Computed properties of SrNb2C2 (P2/m)

The formula and the starting structure were drawn at random, so another structure may well be more stable.

We optimised the atoms and lattice with plane-wave r2SCAN in our DFT code, keeping the symmetry. We then ran TPSS (VASP) on the result. For comparison we relaxed it with PBEsol (Quantum ESPRESSO) and the machine-learned potential SevenNet-l3i5.

Computing times, on virtual CPUs of a shared Intel Xeon (Granite Rapids) server
Method | k-points | One run
r2SCAN (our DFT code) | 8×12×7 | 1.8 min on 1 CPU
r2SCAN (VASP) | 8×12×7 | not given
PBEsol (Quantum ESPRESSO) | 8×12×7 | not given
TPSS (VASP) | 8×12×7 | not given
SevenNet-l3i5 | n/a | under 1 s on 1 CPU
One run is the wall time to compute the 5-atom cell from scratch, at fixed geometry with those k-points, plus any analysis of its bands, orbitals and charges, which differs between methods.

A machine-learned potential finds that this structure, once disturbed, distorts and gains at least 19 meV per atom. The density of states is a broadened average over interpolated bands, and can be 20% or more from the value at the Fermi level itself. The formation energy's elemental references include diamond-cubic C.

{"space_group": "P2/m (No. 10)", "abc_angstrom": [5.03, 3.269, 5.803], "angles": [90, 112.8, 90], "sites": [["C", "1b", 0, 0.5, 0], ["C", "1g", 0.5, 0, 0.5], ["Sr", "1f", 0, 0.5, 0.5], ["Nb", "2m", 0.3073, 0, 0.1262]]}

Property | r2SCAN | PBEsol | SevenNet-l3i5 | TPSS
Formation energy (eV/atom) | −0.026 | 0.108 | 0.118 | n/a
Volume per atom (Å³) | 17.60 | 17.00 | 17.94 | n/a
Bulk modulus (GPa) | n/a | n/a | 99 | n/a
Density of states at E_F (states/eV per atom) | 0.46 | 0.58 | n/a | 0.53

It has no band gap in r2SCAN, and the states at the Fermi level are mainly Nb d.

At 0 K, SevenNet-l3i5 finds it unstable, with imaginary vibration in a supercell of 80 atoms (down to 55i cm⁻¹).